Relaxed structures: Zr3Se4

Films of Zr3Se4 were cut with (001) or (110) faces. Each has the bulk's composition, and bare surfaces. The in-plane lattice was held at the bulk's, and all atoms relaxed.

Zr3Se4 (C2/m), relaxed in PBEsol:
{"group": "C2/m", "cell": {"a": 14.451, "b": 3.602, "c": 6.589, "beta": 116.56}, "sites": [["Se", "4i", 0.1094, 0, 0.4484], ["Se", "4i", 0.1312, 0.5, 0.9566], ["Zr", "2a", 0, 0, 0], ["Zr", "4i", 0.248, 0.5, 0.7091]]}

The (001) surface of Zr3Se4 (C2/m), 11.8 Å film, relaxed in r2SCAN:
14
Lattice="3.692 0 0 -1.846 7.2183 0 0 0 24.1696" pbc="T T F"
Se 1.846 3.576 6.537
Zr 1.846 1.652 8.163
Se 0 6.306 8.673
Zr 1.846 4.435 9.012
Se 0 2.62 9.811
Zr 0 0.072 10.555
Se 1.846 4.837 11.758
Se 1.846 0.807 12.411
Zr 0 5.572 13.615
Se 0 3.024 14.358
Zr 1.846 1.209 15.158
Se 1.846 6.557 15.497
Zr 1.846 3.993 16.006
Se 1.846 2.068 17.632

The (001) surface of Zr3Se4 (C2/m), 11.8 Å film, relaxed in PBEsol:
14
Lattice="3.6013 0 0 -1.8007 7.2317 0 0 0 24.1696" pbc="T T F"
Se 1.801 3.548 6.602
Zr 1.801 1.633 8.222
Se 0 6.305 8.664
Zr 1.801 4.42 9.06
Se 0 2.601 9.895
Zr 0 0.041 10.567
Se 1.801 4.836 11.756
Se 1.801 0.819 12.414
Zr 0 5.614 13.602
Se 0 3.054 14.274
Zr 1.801 1.235 15.11
Se 1.801 6.582 15.506
Zr 1.801 4.022 15.947
Se 1.801 2.107 17.567

The (110) surface of Zr3Se4 (C2/m), 10.4 Å film, relaxed in r2SCAN:
21
Lattice="6.7377 0.0104 0 -3.2986 6.6809 0 0 0 22.5007" pbc="T T F"
Se -2.311 5.684 6.298
Se 1.821 2.778 6.753
Zr -0.144 4.503 7.236
Zr 0.209 0.984 7.94
Se 1.283 6.467 8.054
Zr 3.123 4.512 8.462
Se -1.289 2.984 9.046
Se -2.154 6.421 10.019
Zr 0.293 5.057 10.208
Se 2.274 3.331 10.759
Zr 0.003 1.92 11.25
Se 4.47 0.519 11.741
Zr 3.152 5.474 12.293
Se -1.138 4.1 12.482
Se 1.295 0.855 13.455
Zr 0.322 6.019 14.039
Se 2.162 4.064 14.447
Zr -0.203 2.856 14.561
Zr 3.589 6.028 15.265
Se 4.923 1.072 15.748
Se -0.982 4.836 16.203

The (110) surface of Zr3Se4 (C2/m), 10.4 Å film, relaxed in PBEsol:
21
Lattice="6.5833 0.0012 0 -3.2322 6.7152 0 0 0 22.5007" pbc="T T F"
Se -2.299 5.834 6.408
Se 1.758 2.962 6.756
Zr -0.152 4.662 7.367
Zr 0.28 1.15 8.014
Se 1.253 6.614 8.24
Zr 3.025 4.627 8.605
Se -1.256 3.095 9.115
Se -2.059 6.499 10.028
Zr 0.328 5.12 10.385
Se 2.235 3.255 10.761
Zr 0 1.928 11.25
Se 4.349 0.603 11.74
Zr 3.024 5.452 12.116
Se -1.172 4.073 12.473
Se 1.257 0.761 13.386
Zr 0.326 5.946 13.896
Se 2.099 3.959 14.26
Zr -0.28 2.707 14.486
Zr 3.504 5.911 15.133
Se 4.826 0.896 15.744
Se -0.933 4.738 16.092
